Relaxed structures: amorphous SiO2/HfO2 with an oxide layer of 75% B and 25% Sc

Each slab has the added oxide between SiO2 below and HfO2 above. Learned potentials melted, quenched and relaxed it. DFT then relaxed only its middle, for up to 12 steps.

A slab (B6Hf24O108Sc2Si24), relaxed in r2SCAN:
164
Lattice="10.5 0 0 0 10.5 0 0 0 29" pbc="T T F"
O 4.412 6.795 5.404
O 7.144 5.593 5.505
O 6.762 8.245 5.544
O 9.366 8.758 5.552
O 7.743 0.365 5.738
O 1.712 7.989 5.734
O 1.966 5.513 5.94
Si 6.051 6.814 5.919
O 9.973 4.476 5.987
Si 2.872 6.86 6.125
Si 7.913 9.271 6.133
O 7.751 3.126 6.283
Si 8.308 4.665 6.309
O 5.55 1.588 6.414
Si 0.274 8.526 6.372
Si 7.18 1.645 6.613
Si 0.908 4.649 6.846
O 0.64 10.018 6.863
O 3.124 0.401 6.964
O 1.903 3.441 7.369
Si 4.538 0.977 7.532
O 5.881 6.712 7.531
O 10.245 7.582 7.572
O 8.402 5.485 7.706
O 3.268 7.054 7.702
Si 1.796 0.036 7.834
O 7.734 9.245 7.781
O 4.245 4.676 7.907
O 7.498 1.3 8.191
O 0.429 5.288 8.278
Si 4.544 6.226 8.289
Si 3.195 3.532 8.381
Si 9.655 6.299 8.357
O 5.365 10.351 8.382
O 4.045 2.17 8.49
O 1.057 1.199 8.729
Si 6.973 10.341 8.74
O 2.264 9.379 8.88
O 2.404 3.296 9.836
O 4.727 6.542 9.84
O 9.396 6.81 9.862
Si 1.421 2 10.085
O 7.248 10.057 10.291
Si 1.836 9.607 10.458
O 0.355 8.964 10.606
O 0.038 2.533 10.703
O 1.943 0.685 10.971
Si 10.217 7.54 11.065
Si 4.666 6.057 11.389
O 2.765 8.827 11.512
O 3.233 5.334 11.558
O 0.908 6.6 11.61
O 5.882 5.091 11.715
O 9.025 4.505 11.777
O 5.088 9.935 11.808
Si 6.675 10.209 11.801
Si 10.18 3.43 11.995
O 6.949 1.239 12.275
Si 1.844 5.511 12.335
O 9.202 7.84 12.257
O 4.718 7.366 12.372
Si 4.079 8.842 12.443
O 1.065 4.12 12.478
Sc 7.476 5.121 12.782
O 7.376 9.206 12.838
B 7.99 7.964 12.896
O 9.745 2.378 13.184
B 6.518 1.964 13.33
O 7.467 6.928 13.549
O 7.221 3.161 13.602
O 2.219 6.003 13.842
O 2.664 1.962 13.991
O 3.676 9.291 13.968
O 5.545 1.604 14.177
Si 8.703 2.843 14.325
O 0.906 8.825 14.275
Hf 1.938 0.239 14.429
O 4.212 4.386 14.823
B 0.45 7.771 14.781
O 9.119 4.313 14.861
Si 3.112 5.541 15.115
Hf 4.132 2.446 15.208
O 8.357 1.749 15.415
O 10.486 6.753 15.358
O 0.448 0.855 15.451
O 3.762 6.893 15.718
Sc 4.208 8.75 15.937
O 3.224 0.344 16.003
O 2.057 4.745 16.168
Hf 10.262 4.931 16.386
O 7.802 7.746 16.643
Hf 9.527 1.014 16.816
B 7.323 8.994 16.964
O 8.194 10.008 17.086
O 4.519 2.478 17.216
O 5.94 9.178 17.245
O 10.108 3.06 17.31
B 7.589 6.559 17.282
O 8.721 5.766 17.543
O 3.037 8.892 17.641
O 6.355 6.173 17.697
O 0.705 10.127 17.668
Hf 2.544 0.57 17.953
O 0.763 5.749 18.025
O 1.933 2.487 18.079
Hf 2.564 4.446 18.232
O 7.293 2.928 18.353
O 3.372 6.332 18.451
Si 2.921 7.843 18.862
O 9.462 0.983 19.027
Hf 5.424 2.416 19.019
O 4.229 0.559 19.053
B 7.788 3.864 19.179
Hf 0.205 2.559 19.326
O 4.331 4.19 19.253
Hf 5.352 6.166 19.385
O 9.441 7.924 19.366
Hf 5.688 9.582 19.392
Hf 10.379 9.678 19.404
Hf 9.991 6.07 19.458
O 9.118 4.097 19.569
O 1.561 8.019 19.728
O 4.237 8.09 19.77
O 1.42 0.762 19.862
O 6.617 0.787 19.853
O 1.376 4.289 19.875
O 6.829 4.607 19.884
O 6.675 7.83 19.871
O 0.254 2.614 21.48
O 5.5 2.615 21.504
O 0.253 6.112 21.479
O 5.499 6.114 21.502
O 0.253 9.613 21.48
O 5.499 9.614 21.503
O 2.782 2.607 21.689
O 8.027 2.616 21.687
O 2.781 6.109 21.686
O 8.026 6.114 21.688
O 2.782 9.61 21.689
O 8.024 9.615 21.69
Hf 1.668 0.858 21.967
Hf 6.912 0.865 21.985
Hf 1.667 4.358 21.965
Hf 6.912 4.364 21.985
Hf 1.667 7.859 21.965
Hf 6.912 7.863 21.985
Hf 4.247 2.608 23.087
Hf 9.504 2.613 23.067
Hf 4.246 6.108 23.084
Hf 9.504 6.112 23.067
Hf 4.248 9.608 23.086
Hf 9.503 9.613 23.067
O 0.295 0.863 23.435
O 0.298 4.36 23.435
O 0.297 7.864 23.434
O 3.099 0.858 23.507
O 5.543 0.862 23.459
O 8.356 0.866 23.502
O 3.1 4.358 23.502
O 5.543 4.362 23.461
O 8.358 4.365 23.503
O 3.099 7.858 23.503
O 5.543 7.86 23.46
O 8.357 7.863 23.501

A slab (B6Hf24O108Sc2Si24), relaxed in r2SCAN:
164
Lattice="10.5 0 0 0 10.5 0 0 0 29" pbc="T T F"
O 4.008 6.889 5.46
O 0.987 2.714 5.598
O 1.86 5.415 5.587
O 1.375 8.033 5.644
O 0.278 0.039 5.791
O 5.607 4.732 5.83
O 6.736 7.254 5.845
O 9.162 8.438 5.998
Si 2.464 6.873 6.057
O 5.872 1.86 6.181
Si 0.933 4.253 6.22
Si 5.41 6.345 6.154
O 9.908 4.815 6.325
Si 0.179 8.973 6.297
Si 1.073 1.298 6.45
O 6.916 9.828 6.444
Si 6.163 3.413 6.648
Si 7.649 8.38 6.636
O 2.594 0.757 6.671
O 7.766 3.491 6.666
Si 6.219 0.589 7.178
Si 8.824 4.387 7.466
O 1.383 4.031 7.749
O 2.664 7.051 7.677
O 5.21 6.527 7.753
O 4.829 0.07 7.874
O 0.377 8.959 7.896
O 0.527 1.597 7.98
Si 3.307 0.58 8.126
O 5.564 3.476 8.148
O 8.032 5.595 8.146
O 7.77 8.082 8.246
O 7.292 1.156 8.29
Si 3.836 6.4 8.604
O 3.392 2.081 8.748
Si 0.557 3.048 8.728
O 9.531 3.603 8.706
O 3.46 4.846 8.727
Si 4.21 3.451 9.012
Si 8.155 6.819 9.125
O 2.446 10.055 9.088
Si 1.06 9.335 9.296
O 9.7 6.776 9.534
Si 7.435 0.988 9.912
O 3.907 7.045 10.086
O 1.369 8.02 10.182
O 0.057 10.255 10.163
O 1.05 3.276 10.283
O 7.139 6.689 10.329
O 8.026 10.057 10.428
O 8.329 2.186 10.487
O 4.42 3.255 10.632
O 6.038 1.186 10.681
Si 0.136 7.173 10.772
Si 9.421 9.76 11.196
O 0.758 5.821 11.355
Si 4.92 1.958 11.518
Si 0.467 4.246 11.486
O 6.872 4.312 11.469
O 3.756 0.757 11.596
O 9.403 4.122 11.643
O 9.728 8.223 11.643
Si 8.078 3.228 11.714
Si 6.827 5.92 11.707
Si 4.022 7.366 11.688
O 4.206 8.949 11.966
O 5.398 6.601 12.146
B 3.96 10.176 12.537
O 9.504 0.159 12.557
O 1.337 0.749 12.639
O 2.886 6.792 12.673
Sc 2.658 2.195 12.91
O 1.204 3.775 12.878
O 7.769 6.436 12.884
O 4.85 2.424 13.055
O 7.856 2.422 13.068
B 0.142 0.75 13.179
O 7.098 9.599 13.49
O 3.942 10.467 13.85
B 2.511 6.817 14.027
Hf 6.701 7.692 13.984
Hf 8.066 0.73 14.193
O 9.78 5.132 14.21
O 10.269 1.321 14.352
Si 0.773 4.575 14.39
O 1.928 5.673 14.534
O 2.75 2.456 14.773
O 2.61 7.908 14.8
O 5.187 6.711 14.89
Sc 4.456 1.471 15.23
O 6.772 5.039 15.477
O 6.461 0.574 15.563
O 0.573 3.519 15.579
Hf 8.572 4.282 15.603
O 8.925 10.07 15.617
O 7.518 7.801 15.706
O 7.947 2.332 15.826
B 5.617 5.752 15.771
Hf 1.141 1.573 15.96
O 0.799 9.859 16.078
Hf 2.916 9.16 16.316
O 3.019 0.667 16.424
B 9.983 9.583 16.36
B 6.935 1.609 16.562
Hf 7.13 9.361 16.789
O 4.935 5.5 16.945
O 5.027 9.139 16.91
O 5.696 2.246 17.012
O 9.234 4.881 17.264
O 9.504 8.859 17.413
O 0.041 1.679 17.53
O 7.505 0.837 17.749
O 2.825 8.651 18.161
O 6.999 8.715 18.684
Hf 5.266 5.294 18.854
O 7.099 5.701 18.885
Hf 4.632 8.824 18.936
Hf 5.971 1.891 19.027
Hf 9.307 1.762 19.061
O 7.651 2.972 19.162
Hf 8.902 5.023 19.201
Hf 8.908 8.608 19.299
O 5.095 0.136 19.634
O 4.933 3.451 19.602
O 9.764 6.855 19.631
O 10.137 3.452 19.715
O 4.781 7.004 19.686
O 9.751 10.394 19.707
O 3.521 1.694 21.369
O 8.771 1.697 21.358
O 3.52 5.193 21.369
O 8.774 5.199 21.355
O 3.517 8.701 21.37
O 8.771 8.708 21.355
O 0.802 1.698 21.561
O 6.049 1.695 21.563
O 0.803 5.196 21.557
O 6.049 5.199 21.555
O 0.8 8.7 21.562
O 6.046 8.698 21.556
Hf 4.935 3.446 21.849
Hf 10.188 3.446 21.84
Hf 4.934 6.947 21.85
Hf 10.19 6.947 21.838
Hf 10.186 10.45 21.843
Hf 4.932 10.447 21.852
Hf 7.526 1.696 22.946
Hf 7.525 5.199 22.94
Hf 7.524 8.699 22.942
Hf 2.272 1.695 22.955
Hf 2.271 5.193 22.953
Hf 2.27 8.697 22.956
O 3.569 3.443 23.326
O 8.819 3.449 23.311
O 3.569 6.946 23.326
O 8.821 6.95 23.308
O 3.568 10.446 23.331
O 8.82 10.45 23.318
O 1.124 3.447 23.377
O 6.379 3.451 23.371
O 1.127 6.945 23.371
O 6.38 6.949 23.369
O 1.125 10.448 23.376
O 6.378 10.445 23.375

A slab (B6Hf24O108Sc2Si24), relaxed in r2SCAN:
164
Lattice="10.5 0 0 0 10.5 0 0 0 29" pbc="T T F"
O 7.545 0.778 5.401
O 10.329 0.141 5.517
O 1.851 8.677 5.628
O 4.796 1.503 5.745
O 2.401 5.958 5.846
O 2.276 0.732 5.894
O 6.737 3.185 5.913
Si 8.825 0.057 6.129
O 4.416 7.71 6.13
O 8.548 8.969 6.124
Si 6.364 1.635 6.158
Si 1.202 10.078 6.222
O 6.147 5.694 6.324
Si 2.773 7.508 6.282
O 2.776 3.269 6.404
Si 3.366 1.736 6.511
Si 2.027 4.667 6.814
O 0.393 4.509 6.861
Si 6.69 4.343 7.025
O 9.346 6.672 7.065
Si 5.548 6.995 7.086
Si 8.456 7.984 7.39
O 8.212 4.478 7.568
O 6.854 7.806 7.598
O 8.913 0.657 7.661
O 6.475 1.238 7.74
Si 9.656 5.201 7.676
O 0.888 9.844 7.812
O 2.497 7.604 7.881
O 3.584 1.217 8.027
O 5.593 3.934 8.167
O 2.55 5.073 8.302
O 4.798 6.534 8.446
Si 7.773 1.135 8.723
O 9.142 8.653 8.694
Si 3.217 6.475 8.792
Si 0.05 9.358 9.115
O 10.115 5.268 9.223
O 8.248 2.553 9.379
Si 3.817 0.9 9.595
Si 5.267 3.481 9.709
O 0.782 8.046 9.762
O 5.141 1.844 9.94
O 7.467 0.21 10.024
O 3.76 9.809 9.999
O 3.832 3.985 10.33
O 3.292 7.002 10.302
O 2.627 1.613 10.444
O 10.457 10.407 10.37
O 6.491 4.135 10.546
O 1.121 3.713 10.629
Si 10.475 4.844 10.716
Si 7.885 3.332 10.782
Si 2.568 3.14 10.932
Si 3.51 8.475 10.987
O 9.097 4.25 11.32
Si 0.81 7.676 11.338
O 0.599 6.087 11.54
Si 7.428 0.621 11.622
O 7.526 2.21 11.856
O 2.149 8.444 11.868
O 4.743 8.456 12.021
Si 10.231 10.085 12.007
O 10.133 8.456 12.114
O 6.053 0.166 12.305
O 8.749 0.089 12.368
O 2.663 3.154 12.578
O 0.886 0.177 12.972
Si 4.984 9.707 13.04
O 3.562 10.432 13.311
B 3.427 3.286 13.593
Si 2.076 10.335 14.09
O 8.817 6.319 14.384
B 8.709 7.581 14.411
O 5.748 9.236 14.393
O 4.198 3.487 14.519
O 8.529 8.812 14.459
O 1.819 8.827 14.652
O 7.327 3.111 14.959
O 2.109 0.881 15.295
B 8.544 2.538 15.366
B 2.585 7.937 15.385
O 3.948 8.167 15.439
O 9.512 3.474 15.481
B 5.106 8.797 15.595
Sc 7.415 10.122 15.662
O 8.696 1.233 15.816
Hf 8.192 4.963 15.828
O 5.973 1.118 16.018
Sc 5.573 3.113 16.047
O 6.253 5.48 15.954
O 2.087 6.859 15.986
O 5.82 9.099 16.696
Hf 2.086 1 17.348
O 3.982 2.056 17.328
O 8.362 9.447 17.264
O 0.392 2.094 17.416
O 8.754 5.872 17.445
O 4.036 4.542 17.509
O 6.936 3.706 17.561
O 0.807 4.768 17.585
Hf 2.41 5.869 17.72
O 3.548 9.996 17.722
O 0.579 10.06 17.653
Hf 5.322 0.569 17.842
Hf 9.361 0.797 17.838
Hf 5.799 5.712 17.933
O 4.249 6.992 18.191
O 7.328 0.951 18.378
B 9.155 6.087 18.735
O 6.829 7.087 18.851
O 1.908 7.464 18.877
Hf 0.489 3.473 19.016
O 2.158 2.178 19.143
O 9.405 7.402 19.13
Hf 7.573 8.825 19.056
O 9.212 2.359 19.237
Hf 3.847 3.291 19.171
Hf 3.716 8.635 19.196
Hf 0.465 8.787 19.224
Hf 7.214 2.816 19.328
O 5.367 1.93 19.471
O 5.628 9.613 19.473
O 9.318 5.008 19.59
O 5.69 4.555 19.659
O 2.323 4.729 19.651
O 9.274 10.018 19.656
O 2.143 9.857 19.778
O 0.448 3.537 21.312
O 3.95 3.537 21.309
O 7.452 3.539 21.307
O 0.442 8.788 21.305
O 3.951 8.787 21.305
O 7.461 8.789 21.305
O 0.449 0.815 21.499
O 3.95 0.812 21.5
O 7.452 0.815 21.496
O 0.447 6.063 21.501
O 3.948 6.062 21.501
O 7.449 6.065 21.496
Hf 2.196 4.948 21.794
Hf 5.699 4.948 21.791
Hf 9.197 4.946 21.792
Hf 2.197 10.201 21.788
Hf 5.702 10.2 21.786
Hf 9.2 10.196 21.79
Hf 0.449 2.281 22.894
Hf 3.95 2.284 22.891
Hf 7.452 2.282 22.89
Hf 0.446 7.535 22.889
Hf 3.949 7.534 22.888
Hf 7.451 7.534 22.887
O 2.199 1.135 23.315
O 5.701 1.135 23.314
O 9.199 1.131 23.317
O 2.199 3.577 23.267
O 5.701 3.576 23.262
O 9.195 3.574 23.266
O 2.197 6.388 23.316
O 5.699 6.387 23.315
O 9.196 6.383 23.317
O 2.195 8.828 23.256
O 5.702 8.827 23.256
O 9.2 8.826 23.267

A slab (B6Hf24O108Sc2Si24), relaxed in r2SCAN:
164
Lattice="10.5 0 0 0 10.5 0 0 0 29" pbc="T T F"
O 6.318 6.711 5.429
O 3.939 5.173 5.452
O 8.316 8.392 5.607
O 9.181 1.003 5.749
O 1.421 1.264 5.683
O 1.202 4.577 5.747
O 3.978 0.631 5.884
O 8.992 4.563 5.945
O 5.67 9.144 5.915
O 0.269 9.429 5.883
O 10.44 6.802 5.955
O 6.534 1.057 6.108
Si 5.37 5.598 6.12
Si 6.825 8.054 6.19
Si 0.126 0.5 6.266
O 6.305 4.277 6.277
Si 2.709 4.539 6.34
Si 9.786 8.22 6.314
Si 10.389 5.257 6.428
Si 5.329 0.082 6.558
Si 2.78 1.459 6.552
O 3.137 3.019 6.637
Si 7.97 1.132 6.83
Si 7.769 4.099 6.935
O 8.038 2.604 7.465
O 4.993 6.322 7.521
O 2.613 5.385 7.724
O 7.034 8.044 7.819
O 0.086 0.824 7.879
O 9.595 8.329 7.929
O 8.042 10.459 7.942
O 2.591 0.856 8.053
O 10.423 5.112 8.062
O 5.168 0.045 8.181
O 7.86 4.992 8.285
Si 8.206 8.943 8.508
Si 3.793 6.082 8.564
Si 1.27 0.757 8.98
Si 9.235 4.966 9.154
O 4.091 4.739 9.542
O 3.948 7.43 9.517
Si 5.484 0.732 9.621
O 4.347 1.895 9.81
O 9.114 3.459 9.815
O 6.882 1.567 9.914
O 1.186 2.085 9.898
O 1.405 9.953 9.942
O 8.316 9.029 10.108
O 8.964 6.124 10.266
O 5.404 9.795 10.414
O 9.279 0.91 10.528
Si 8.294 2.212 10.491
Si 4.141 3.391 10.453
Si 5.07 8.181 10.533
O 6.422 7.27 10.567
Si 7.754 6.615 11.295
Si 8.887 10.008 11.288
O 2.837 3.289 11.439
O 5.469 3.515 11.354
Si 1.536 2.322 11.462
Si 1.32 9.885 11.578
O 10.289 9.493 11.935
O 4.42 8.21 12.006
O 1.78 0.847 12.127
O 8.166 2.683 12.055
O 7.205 5.293 12.069
O 0.343 3.041 12.276
O 2.14 8.725 12.318
O 8.393 7.526 12.445
Si 5.849 4.573 12.476
O 7.89 10.316 12.504
O 4.639 5.676 12.563
B 3.267 8.072 12.674
Si 9.428 2.964 13.065
B 4.082 6.116 13.715
O 9.251 4.382 13.818
O 3.279 7.214 13.759
O 5.777 3.832 13.924
O 5.826 0.553 14.244
O 9.36 1.777 14.166
O 0.557 6.739 14.232
Sc 9.197 7.569 14.191
Hf 7.9 0.473 14.377
B 4.672 4.012 14.721
B 4.805 10.489 14.732
B 8.494 4.655 14.941
O 4.273 5.4 14.883
O 8.861 9.394 15.01
B 1.244 6.164 15.109
O 3.846 9.814 15.14
O 3.951 3.008 15.219
O 8.412 6.003 15.266
O 7.923 3.685 15.708
O 1.88 5.506 15.974
O 7.672 0.83 16.624
O 2.442 0.85 16.993
O 4.974 0.855 16.99
O 10.152 0.925 17.015
O 4.904 7.865 17.002
O 10.181 7.949 16.963
O 2.408 7.989 16.959
Hf 3.715 2.467 17.135
Hf 8.909 2.593 17.142
O 9.934 4.414 17.113
O 7.662 7.961 17.086
O 4.575 4.437 17.216
Hf 3.601 6.292 17.167
Sc 8.888 6.323 17.309
Hf 3.571 9.634 17.305
Hf 8.867 9.619 17.264
O 2.067 2.939 18.258
O 7.331 2.777 18.403
Hf 1.008 0.938 18.473
Hf 6.293 0.903 18.473
O 7.285 5.918 18.461
Hf 1.003 7.931 18.487
Hf 6.254 7.893 18.492
Hf 6.022 4.41 18.6
Hf 0.801 4.478 18.563
O 2.132 6.045 18.558
O 7.415 9.757 18.738
O 2.126 9.676 18.79
O 4.88 9.651 18.942
O 10.121 9.668 18.943
O 4.826 2.561 18.971
O 10.089 2.638 18.987
O 4.81 6.229 18.992
O 10.11 6.243 19.015
O 0.748 0.911 20.638
O 5.999 0.912 20.64
O 0.749 4.421 20.636
O 5.999 4.417 20.64
O 0.75 7.918 20.637
O 5.999 7.918 20.64
O 3.471 0.921 20.834
O 8.721 0.922 20.834
O 3.472 4.421 20.835
O 8.72 4.421 20.832
O 3.471 7.92 20.833
O 8.723 7.92 20.833
Hf 4.586 2.671 21.126
Hf 9.835 2.672 21.123
Hf 4.587 6.172 21.123
Hf 9.837 6.171 21.121
Hf 4.587 9.671 21.123
Hf 9.837 9.671 21.121
Hf 2.001 0.918 22.222
Hf 7.251 0.918 22.224
Hf 2 4.42 22.222
Hf 7.252 4.42 22.224
Hf 2.001 7.919 22.222
Hf 7.253 7.919 22.224
O 0.708 2.672 22.592
O 5.958 2.67 22.598
O 8.399 2.672 22.65
O 0.707 6.172 22.594
O 3.149 6.17 22.648
O 5.958 6.174 22.596
O 8.4 6.168 22.648
O 0.708 9.671 22.594
O 3.148 9.67 22.647
O 5.959 9.671 22.596
O 8.4 9.67 22.646
O 3.149 2.67 22.65

A slab (B6Hf24O108Sc2Si24), relaxed in r2SCAN:
164
Lattice="10.5 0 0 0 10.5 0 0 0 29" pbc="T T F"
O 1.486 5.811 5.301
O 1.448 0.438 5.595
O 2.027 2.975 5.557
O 0.643 8.482 5.658
O 9.312 0.175 5.976
O 3.98 1.221 5.973
Si 1.259 4.335 6.015
O 6.756 0.891 6.138
O 10.128 4.132 6.054
Si 1.515 7.2 6.21
O 5.111 9.277 6.219
Si 0.287 9.986 6.217
Si 2.407 1.551 6.291
O 3.102 7.544 6.424
Si 5.26 0.381 6.543
Si 8.188 0.898 6.95
Si 4.492 8.036 7.102
O 7.865 5.227 7.231
O 8.543 2.497 7.277
Si 9.067 4.085 7.31
O 5.612 6.841 7.298
O 1.867 4.511 7.518
O 0.76 6.857 7.617
O 0.387 9.993 7.84
O 2.063 1.444 7.921
O 5.217 0.581 8.144
Si 6.961 6.324 8.096
O 8.077 10.421 8.295
Si 0.943 5.465 8.438
O 7.754 7.709 8.529
O 10.018 4.666 8.561
O 4.125 8.691 8.559
Si 0.948 0.635 8.842
Si 7.741 9.156 9.267
Si 4.861 9.972 9.252
O 10.305 1.658 9.414
O 6.55 5.42 9.416
O 1.845 5.831 9.7
O 6.26 9.402 9.883
O 8.153 3.344 9.982
O 1.573 10.284 10.057
O 4.144 0.352 10.395
O 8.834 8.972 10.448
Si 9.356 2.367 10.551
Si 7.195 4.512 10.61
Si 1.61 6.559 11.111
O 0.027 6.947 11.105
O 2.374 8.007 11.325
O 8.613 1.156 11.394
O 2.794 2.623 11.387
O 7.959 5.602 11.546
Si 1.77 9.54 11.484
O 10.201 3.255 11.578
O 6.163 3.758 11.606
Si 9.717 8.267 11.585
Si 3.602 1.209 11.664
O 2.008 5.372 12.127
O 0.298 9.336 12.141
O 2.656 0.065 12.384
Si 2.58 3.873 12.499
O 4.86 1.675 12.59
O 8.827 7.758 12.839
Si 5.335 3.219 12.896
Si 8.453 0.941 12.985
O 4.066 4.188 13.049
Si 8.035 6.321 12.976
Sc 10.229 3.325 13.489
O 7.538 10.257 13.493
O 10.015 1.042 13.615
O 8.059 2.434 13.609
O 1.63 3.308 13.646
O 6.734 6.799 13.746
O 8.975 5.283 13.866
O 6.03 3.217 14.375
Sc 6.899 8.616 14.509
B 7.214 2.646 14.744
B 10.35 0.849 14.947
B 9.182 5.245 15.255
O 10.362 4.495 15.426
O 5.051 8.182 15.365
O 10.31 10.153 15.507
O 0.238 1.999 15.602
B 9.696 8.941 15.647
B 4.395 7.144 15.692
O 10.488 7.821 15.66
O 8.347 8.879 15.915
O 7.645 2.323 15.958
O 3.758 6.093 16.008
O 8.381 5.652 16.193
O 2.127 8.737 16.306
B 1.167 7.801 16.401
Si 0.302 3.347 16.49
O 1.71 3.649 17.21
O 1.255 6.836 17.405
O 9.715 3.374 17.688
O 6.771 0.341 17.827
O 4.085 0.535 17.877
O 6.691 7.516 17.855
O 9.27 0.42 17.96
O 1.582 0.589 17.956
Hf 7.895 2.074 17.999
O 4.095 3.9 18.003
Hf 2.961 5.665 18.019
O 7.082 4.015 18.075
O 3.825 7.522 18.123
O 9.249 7.505 18.117
Hf 2.822 9.406 18.076
Hf 7.889 5.903 18.159
Hf 2.876 2.17 18.306
Hf 7.994 9.212 18.253
O 1.266 9.001 19.321
Hf 0.12 0.428 19.406
Hf 5.45 0.42 19.44
O 1.367 5.479 19.411
Hf 0.211 7.266 19.385
Hf 0.108 3.85 19.536
Hf 5.536 3.979 19.462
Hf 5.354 7.5 19.468
O 6.544 2.148 19.586
O 1.374 2.324 19.678
O 6.511 5.798 19.719
O 6.575 9.189 19.745
O 9.28 5.556 19.784
O 4.018 5.681 19.846
O 4.051 2.152 19.934
O 9.263 2.197 19.885
O 4.019 9.296 19.886
O 9.291 9.268 19.919
O 5.175 0.433 21.562
O 10.421 0.443 21.551
O 5.179 3.936 21.56
O 10.423 3.94 21.554
O 5.179 7.428 21.566
O 10.426 7.437 21.555
O 2.648 0.428 21.747
O 2.648 3.928 21.748
O 7.894 0.443 21.754
O 7.896 3.945 21.759
O 2.652 7.427 21.753
O 7.897 7.44 21.758
Hf 3.764 2.18 22.04
Hf 9.01 2.192 22.039
Hf 3.766 5.676 22.043
Hf 9.012 5.691 22.043
Hf 3.765 9.179 22.045
Hf 9.009 9.192 22.038
Hf 1.175 0.43 23.134
Hf 6.426 0.438 23.148
Hf 1.176 3.928 23.138
Hf 1.177 7.429 23.139
Hf 6.425 3.938 23.15
Hf 6.427 7.435 23.152
O 5.132 2.188 23.517
O 10.382 2.188 23.511
O 5.129 5.68 23.525
O 10.38 5.686 23.516
O 5.128 9.185 23.524
O 10.379 9.192 23.509
O 2.324 2.177 23.561
O 7.574 2.189 23.57
O 2.321 5.675 23.562
O 7.574 5.692 23.576
O 2.32 9.178 23.562
O 7.571 9.189 23.567

A slab (B6Hf24O108Sc2Si24), relaxed in r2SCAN:
164
Lattice="10.5 0 0 0 10.5 0 0 0 29" pbc="T T F"
O 3.78 10.468 5.327
O 1.109 0.936 5.405
O 9.047 0.356 5.616
O 6.567 9.819 5.585
O 8.426 7.992 5.744
Si 2.573 0.771 6.086
Si 8.095 9.594 6.117
Si 10.237 1.318 6.24
O 6.473 6.124 6.242
O 10.096 2.97 6.25
Si 5.128 10.182 6.25
O 3.135 2.263 6.425
O 8.878 5.301 6.489
Si 7.968 6.648 6.599
O 5.051 3.951 6.77
O 5.435 1.147 6.932
O 4.681 8.892 7.136
Si 4.541 2.48 7.221
Si 9.962 4.317 7.213
Si 5.628 5.337 7.393
O 0.673 5.413 7.492
O 2.347 10.496 7.522
O 8.275 9.634 7.73
O 10.433 0.871 7.795
O 2.32 7.533 7.911
O 4.578 6.407 8.001
Si 3.906 7.888 8.149
O 7.896 7.128 8.168
Si 0.96 6.769 8.386
O 10.276 7.886 8.374
Si 1.273 0.52 8.626
O 6.603 4.826 8.591
O 9.624 3.639 8.659
Si 8.754 8.41 8.682
O 4.354 2.448 8.827
O 1.81 1.832 9.354
O 2.57 4.148 9.696
O 4.187 8.395 9.661
Si 3.116 2.643 9.814
O 1.114 9.95 9.808
O 1.102 6.341 9.921
Si 6.635 5.144 10.234
O 8.604 8.901 10.166
Si 9.393 3.555 10.265
O 7.982 4.285 10.711
Si 1.562 4.99 10.651
O 9.304 2.021 10.849
O 6.883 6.667 10.774
O 0.195 4.193 10.995
O 5.224 4.732 11.026
O 3.676 2.106 11.231
Si 3.916 8.391 11.254
Si 1.376 9.695 11.388
O 2.331 8.416 11.532
Si 8.955 9.035 11.722
O 4.445 9.919 11.748
O 2.55 5.365 11.841
O 4.45 7.045 11.984
O 10.458 9.428 12.031
Si 4.155 5.427 12.109
O 8.058 10.4 12.075
O 2.064 0.4 12.23
Si 3.622 0.846 12.246
Si 8.725 1.416 12.245
Si 7.103 7.113 12.373
O 8.663 7.637 12.427
O 7.456 2.261 12.735
O 6.365 8.436 12.934
O 6.96 5.765 13.215
Sc 6.157 10.351 13.22
O 9.841 1.284 13.411
O 4.5 1.17 13.538
O 4.201 4.671 13.546
Hf 7.801 4.046 13.69
O 9.773 4.143 13.834
O 1.682 3.681 13.964
B 10.012 0.388 14.461
B 0.379 3.615 14.452
O 9.266 9.738 14.479
Si 2.974 4.442 14.658
O 0.215 7.881 14.953
O 6.332 0.096 15.141
O 6.798 3.44 15.126
O 2.407 5.851 15.147
B 9.56 8.521 15.126
O 0.356 0.652 15.479
Sc 5.43 2.154 15.551
O 0.192 3.02 15.665
O 3.656 3.548 15.889
O 8.545 8.021 15.928
O 5.633 7.441 16.11
B 0.593 1.821 16.19
Hf 1.437 7.116 16.348
Hf 6.686 8.998 16.353
O 2.909 8.296 16.722
O 1.164 1.75 17.395
O 5.957 2.193 17.352
O 0.128 6.035 17.603
Hf 4.342 7.344 17.637
O 0.313 8.665 17.649
O 5.132 5.354 17.812
O 2.693 5.847 17.841
O 5.233 9.335 17.774
Hf 3.59 3.984 18.028
Hf 9.151 7.438 18.005
O 7.707 8.875 18.18
O 9.216 2.433 18.349
O 3.76 1.961 18.517
O 7.844 6.122 18.585
B 3.482 0.846 19.206
Hf 0.524 2.092 19.237
B 8.786 3.394 19.172
O 1.905 3.866 19.23
Hf 6.014 2.096 19.29
O 2.263 0.321 19.388
Hf 6.268 5.465 19.443
Hf 1.156 5.811 19.371
Hf 1.008 9.175 19.435
O 7.454 3.646 19.474
Hf 6.272 9.383 19.479
O 7.176 0.583 19.626
O 5.274 7.364 19.644
O 2.164 7.532 19.646
O 4.828 3.889 19.845
O 4.62 0.345 19.889
O 10.242 0.328 19.903
O 9.853 3.986 19.892
O 10.036 7.451 19.868
O 0.721 2.146 21.538
O 5.974 2.147 21.544
O 0.725 5.642 21.537
O 5.974 5.648 21.545
O 0.723 9.143 21.538
O 5.977 9.143 21.543
O 3.449 2.149 21.741
O 8.695 2.147 21.732
O 3.447 5.65 21.739
O 8.697 5.65 21.732
O 8.698 9.147 21.733
O 3.446 9.151 21.74
Hf 4.563 0.399 22.032
Hf 9.812 0.399 22.02
Hf 4.563 3.901 22.029
Hf 9.811 3.898 22.018
Hf 4.561 7.401 22.031
Hf 9.813 7.398 22.019
Hf 1.976 2.148 23.125
Hf 7.228 2.146 23.126
Hf 1.975 5.646 23.125
Hf 7.23 5.648 23.126
Hf 1.974 9.147 23.126
Hf 7.231 9.145 23.126
O 0.682 0.398 23.494
O 5.936 0.397 23.501
O 8.378 0.397 23.548
O 0.682 3.898 23.493
O 5.935 3.9 23.501
O 8.376 3.898 23.545
O 0.681 7.398 23.494
O 5.935 7.403 23.501
O 8.378 7.396 23.549
O 3.122 0.399 23.555
O 3.123 3.898 23.553
O 3.121 7.398 23.554
